Relaxed crystal structures

VTlH (I4/mmm), relaxed in r2SCAN:
{"group": "I4/mmm", "cell": {"a": 3.041, "c": 20.169}, "sites": [["V", "4e", 0, 0, 0.2092], ["Tl", "4e", 0, 0, 0.4224], ["H", "4e", 0, 0, 0.2978]]}

VTlH (Pmmn), relaxed in r2SCAN:
{"group": "Pmmn", "origin": 1, "cell": {"a": 3.317, "b": 3.205, "c": 51.661}, "sites": [["V", "2b", 0, 0.5, 0.0163], ["V", "2b", 0.5, 0, 0.0475], ["V", "2b", 0, 0.5, 0.0779], ["V", "2b", 0.5, 0, 0.1085], ["V", "2b", 0, 0.5, 0.1397], ["V", "2b", 0.5, 0, 0.1688], ["H", "2a", 0.5, 0.5, 0.0037], ["H", "2a", 0, 0, 0.0349], ["H", "2a", 0.5, 0.5, 0.0642], ["H", "2a", 0, 0, 0.0947], ["H", "2a", 0.5, 0.5, 0.1252], ["H", "2a", 0, 0, 0.1556], ["Tl", "2b", 0, 0.5, 0.2059], ["Tl", "2b", 0.5, 0, 0.2575], ["Tl", "2b", 0, 0.5, 0.3132], ["Tl", "2b", 0.5, 0, 0.3658], ["Tl", "2b", 0, 0.5, 0.4198], ["Tl", "2b", 0.5, 0, 0.4732]]}

VTlH (P-1), relaxed in r2SCAN:
{"group": "P-1", "cell": {"a": 3.278, "b": 4.539, "c": 43.767, "alpha": 91.1, "beta": 91.23, "gamma": 89.93}, "sites": [["V", "2i", 0.2497, 0.2498, 0], ["V", "2i", 0.7645, 0.2602, 0.0518], ["V", "2i", 0.2655, 0.7592, 0.0519], ["V", "2i", 0.2787, 0.2673, 0.1039], ["V", "2i", 0.7821, 0.7705, 0.1034], ["V", "2i", 0.8074, 0.2985, 0.1544], ["V", "2i", 0.3006, 0.7763, 0.1571], ["H", "2i", 0.0076, 0.0045, 0.0259], ["H", "2i", 0.5071, 0.5051, 0.0259], ["H", "2i", 0.024, 0.0154, 0.0777], ["H", "2i", 0.5203, 0.5136, 0.0779], ["H", "2i", 0.0407, 0.0173, 0.1305], ["H", "2i", 0.5162, 0.5312, 0.1291], ["H", "2i", 0.804, 0.6537, 0.1747], ["Tl", "2i", 0.3191, 0.2187, 0.2086], ["Tl", "2i", 0.8053, 0.7105, 0.2501], ["Tl", "2i", 0.29, 0.2136, 0.297], ["Tl", "2i", 0.7793, 0.7245, 0.3422], ["Tl", "2i", 0.2728, 0.232, 0.3873], ["Tl", "2i", 0.7687, 0.7385, 0.432], ["Tl", "2i", 0.2554, 0.2462, 0.4773]]}

VTlH (P4/nmm), relaxed in r2SCAN:
{"group": "P4/nmm", "origin": 1, "cell": {"a": 3.259, "c": 52.116}, "sites": [["V", "2c", 0, 0.5, 0.0152], ["V", "2c", 0.5, 0, 0.0456], ["V", "2c", 0, 0.5, 0.0759], ["V", "2c", 0.5, 0, 0.1063], ["V", "2c", 0, 0.5, 0.1366], ["V", "2c", 0.5, 0, 0.167], ["H", "4f", 0, 0, 0.0303], ["H", "4f", 0, 0, 0.091], ["H", "4f", 0, 0, 0.1526], ["Tl", "2c", 0, 0.5, 0.2062], ["Tl", "2c", 0.5, 0, 0.2585], ["Tl", "2c", 0, 0.5, 0.3132], ["Tl", "2c", 0.5, 0, 0.3659], ["Tl", "2c", 0, 0.5, 0.4197], ["Tl", "2c", 0.5, 0, 0.4731]]}

VTlH (P4/nmm), relaxed in r2SCAN:
{"group": "P4/nmm", "origin": 1, "cell": {"a": 3.253, "c": 87.166}, "sites": [["V", "2c", 0, 0.5, 0.009], ["V", "2c", 0.5, 0, 0.0273], ["V", "2c", 0, 0.5, 0.0454], ["V", "2c", 0.5, 0, 0.0636], ["V", "2c", 0, 0.5, 0.0817], ["V", "2c", 0.5, 0, 0.0999], ["V", "2c", 0, 0.5, 0.118], ["V", "2c", 0.5, 0, 0.1362], ["V", "2c", 0, 0.5, 0.1543], ["V", "2c", 0.5, 0, 0.1726], ["H", "4f", 0, 0, 0.0182], ["H", "4f", 0, 0, 0.0545], ["H", "4f", 0, 0, 0.0908], ["H", "4f", 0, 0, 0.1271], ["H", "4f", 0, 0, 0.1639], ["Tl", "2c", 0, 0.5, 0.196], ["Tl", "2c", 0.5, 0, 0.2273], ["Tl", "2c", 0, 0.5, 0.26], ["Tl", "2c", 0.5, 0, 0.2916], ["Tl", "2c", 0, 0.5, 0.3239], ["Tl", "2c", 0.5, 0, 0.3558], ["Tl", "2c", 0, 0.5, 0.3879], ["Tl", "2c", 0.5, 0, 0.42], ["Tl", "2c", 0, 0.5, 0.4519], ["Tl", "2c", 0.5, 0, 0.484]]}

VTlH (P21/m), relaxed in r2SCAN:
{"group": "P2_1/m", "cell": {"a": 3.141, "b": 5.162, "c": 5.69, "beta": 103.96}, "sites": [["V", "2e", 0.2345, 0.25, 0.1036], ["Tl", "2e", 0.5846, 0.25, 0.6536], ["H", "2e", 0.8012, 0.25, 0.2457]]}

VTlH (P21/m), no spin, relaxed in r2SCAN:
{"group": "P2_1/m", "cell": {"a": 3.024, "b": 4.979, "c": 5.676, "beta": 104.59}, "sites": [["V", "2e", 0.2253, 0.25, 0.0893], ["Tl", "2e", 0.5602, 0.25, 0.6512], ["H", "2e", 0.8009, 0.25, 0.2413]]}

VTlH (Pmm2), relaxed in r2SCAN:
{"group": "Pmm2", "cell": {"a": 3.234, "b": 3.259, "c": 87.294}, "sites": [["V", "1b", 0, 0.5, 0], ["V", "1c", 0.5, 0, 0.0193], ["V", "1b", 0, 0.5, 0.0379], ["V", "1c", 0.5, 0, 0.056], ["V", "1b", 0, 0.5, 0.0742], ["V", "1c", 0.5, 0, 0.0924], ["V", "1b", 0, 0.5, 0.1106], ["V", "1c", 0.5, 0, 0.1288], ["V", "1b", 0, 0.5, 0.147], ["V", "1c", 0.5, 0, 0.1652], ["V", "1b", 0, 0.5, 0.1834], ["V", "1c", 0.5, 0, 0.2016], ["V", "1b", 0, 0.5, 0.2198], ["V", "1c", 0.5, 0, 0.238], ["V", "1b", 0, 0.5, 0.2562], ["V", "1c", 0.5, 0, 0.2743], ["V", "1b", 0, 0.5, 0.2926], ["V", "1c", 0.5, 0, 0.3107], ["V", "1b", 0, 0.5, 0.3293], ["V", "1c", 0.5, 0, 0.3464], ["H", "1a", 0, 0, 0.0077], ["H", "1d", 0.5, 0.5, 0.0092], ["H", "1a", 0, 0, 0.0301], ["H", "1d", 0.5, 0.5, 0.0473], ["H", "1a", 0, 0, 0.0653], ["H", "1d", 0.5, 0.5, 0.0835], ["H", "1a", 0, 0, 0.1017], ["H", "1d", 0.5, 0.5, 0.1199], ["H", "1a", 0, 0, 0.138], ["H", "1d", 0.5, 0.5, 0.1562], ["H", "1a", 0, 0, 0.1744], ["H", "1d", 0.5, 0.5, 0.1926], ["H", "1a", 0, 0, 0.2108], ["H", "1d", 0.5, 0.5, 0.229], ["H", "1a", 0, 0, 0.2472], ["H", "1d", 0.5, 0.5, 0.2654], ["H", "1a", 0, 0, 0.2836], ["H", "1d", 0.5, 0.5, 0.3018], ["H", "1a", 0, 0, 0.3199], ["H", "1d", 0.5, 0.5, 0.338], ["Tl", "1b", 0, 0.5, 0.3683], ["Tl", "1c", 0.5, 0, 0.3987], ["Tl", "1b", 0, 0.5, 0.4322], ["Tl", "1c", 0.5, 0, 0.4637], ["Tl", "1b", 0, 0.5, 0.4959], ["Tl", "1c", 0.5, 0, 0.528], ["Tl", "1b", 0, 0.5, 0.5601], ["Tl", "1c", 0.5, 0, 0.5922], ["Tl", "1b", 0, 0.5, 0.6242], ["Tl", "1c", 0.5, 0, 0.6564], ["Tl", "1b", 0, 0.5, 0.6883], ["Tl", "1c", 0.5, 0, 0.7205], ["Tl", "1b", 0, 0.5, 0.7525], ["Tl", "1c", 0.5, 0, 0.7846], ["Tl", "1b", 0, 0.5, 0.8167], ["Tl", "1c", 0.5, 0, 0.8488], ["Tl", "1b", 0, 0.5, 0.8809], ["Tl", "1c", 0.5, 0, 0.9126], ["Tl", "1b", 0, 0.5, 0.9454], ["Tl", "1c", 0.5, 0, 0.9763]]}

VTlH (Pmm2), relaxed in r2SCAN:
{"group": "Pmm2", "cell": {"a": 3.234, "b": 3.257, "c": 104.817}, "sites": [["V", "1b", 0, 0.5, 0], ["V", "1c", 0.5, 0, 0.0161], ["V", "1b", 0, 0.5, 0.0316], ["V", "1c", 0.5, 0, 0.0466], ["V", "1b", 0, 0.5, 0.0618], ["V", "1c", 0.5, 0, 0.0769], ["V", "1b", 0, 0.5, 0.0921], ["V", "1c", 0.5, 0, 0.1073], ["V", "1b", 0, 0.5, 0.1224], ["V", "1c", 0.5, 0, 0.1376], ["V", "1b", 0, 0.5, 0.1528], ["V", "1c", 0.5, 0, 0.1679], ["V", "1b", 0, 0.5, 0.1831], ["V", "1c", 0.5, 0, 0.1982], ["V", "1b", 0, 0.5, 0.2134], ["V", "1c", 0.5, 0, 0.2285], ["V", "1b", 0, 0.5, 0.2437], ["V", "1c", 0.5, 0, 0.2588], ["V", "1b", 0, 0.5, 0.274], ["V", "1c", 0.5, 0, 0.2892], ["V", "1b", 0, 0.5, 0.3043], ["V", "1c", 0.5, 0, 0.3194], ["V", "1b", 0, 0.5, 0.3349], ["V", "1c", 0.5, 0, 0.3492], ["H", "1a", 0, 0, 0.0064], ["H", "1d", 0.5, 0.5, 0.0076], ["H", "1a", 0, 0, 0.025], ["H", "1d", 0.5, 0.5, 0.0394], ["H", "1a", 0, 0, 0.0544], ["H", "1d", 0.5, 0.5, 0.0696], ["H", "1a", 0, 0, 0.0847], ["H", "1d", 0.5, 0.5, 0.0998], ["H", "1a", 0, 0, 0.115], ["H", "1d", 0.5, 0.5, 0.1301], ["H", "1a", 0, 0, 0.1453], ["H", "1d", 0.5, 0.5, 0.1604], ["H", "1a", 0, 0, 0.1756], ["H", "1d", 0.5, 0.5, 0.1908], ["H", "1a", 0, 0, 0.2059], ["H", "1d", 0.5, 0.5, 0.2211], ["H", "1a", 0, 0, 0.2362], ["H", "1d", 0.5, 0.5, 0.2514], ["H", "1a", 0, 0, 0.2665], ["H", "1d", 0.5, 0.5, 0.2817], ["H", "1a", 0, 0, 0.2969], ["H", "1d", 0.5, 0.5, 0.312], ["H", "1a", 0, 0, 0.3271], ["H", "1d", 0.5, 0.5, 0.3422], ["Tl", "1b", 0, 0.5, 0.3674], ["Tl", "1c", 0.5, 0, 0.3928], ["Tl", "1b", 0, 0.5, 0.4206], ["Tl", "1c", 0.5, 0, 0.4468], ["Tl", "1b", 0, 0.5, 0.4737], ["Tl", "1c", 0.5, 0, 0.5004], ["Tl", "1b", 0, 0.5, 0.5271], ["Tl", "1c", 0.5, 0, 0.5538], ["Tl", "1b", 0, 0.5, 0.5805], ["Tl", "1c", 0.5, 0, 0.6072], ["Tl", "1b", 0, 0.5, 0.6339], ["Tl", "1c", 0.5, 0, 0.6606], ["Tl", "1b", 0, 0.5, 0.6872], ["Tl", "1c", 0.5, 0, 0.7139], ["Tl", "1b", 0, 0.5, 0.7406], ["Tl", "1c", 0.5, 0, 0.7673], ["Tl", "1b", 0, 0.5, 0.7939], ["Tl", "1c", 0.5, 0, 0.8207], ["Tl", "1b", 0, 0.5, 0.8474], ["Tl", "1c", 0.5, 0, 0.8741], ["Tl", "1b", 0, 0.5, 0.9009], ["Tl", "1c", 0.5, 0, 0.9272], ["Tl", "1b", 0, 0.5, 0.9545], ["Tl", "1c", 0.5, 0, 0.9803]]}

VTlH (P21/m), relaxed in r2SCAN:
{"group": "P2_1/m", "cell": {"a": 3.239, "b": 3.258, "c": 69.783, "beta": 91.3}, "sites": [["V", "2e", 0.1699, 0.25, 0.3287], ["V", "2e", 0.1761, 0.25, 0.3743], ["V", "2e", 0.2207, 0.25, 0.42], ["V", "2e", 0.2461, 0.25, 0.4657], ["V", "2e", 0.2558, 0.25, 0.5115], ["V", "2e", 0.2628, 0.25, 0.5571], ["V", "2e", 0.3065, 0.25, 0.6028], ["V", "2e", 0.3268, 0.25, 0.6484], ["Tl", "2e", 0.3648, 0.25, 0.7004], ["Tl", "2e", 0.6571, 0.25, 0.7806], ["Tl", "2e", 0.684, 0.25, 0.8603], ["Tl", "2e", 0.7189, 0.25, 0.9401], ["Tl", "2e", 0.7608, 0.25, 0.0199], ["Tl", "2e", 0.7985, 0.25, 0.0999], ["Tl", "2e", 0.8449, 0.25, 0.1797], ["Tl", "2e", 0.9073, 0.25, 0.26], ["H", "2e", 0.0197, 0.25, 0.5801], ["H", "2e", 0.4975, 0.25, 0.4428], ["H", "2e", 0.5809, 0.25, 0.6256], ["H", "2e", 0.6755, 0.25, 0.3397], ["H", "2e", 0.8339, 0.25, 0.6607], ["H", "2e", 0.9338, 0.25, 0.3973], ["H", "2e", 0.986, 0.25, 0.4884], ["H", "2e", 0.9953, 0.25, 0.5342]]}
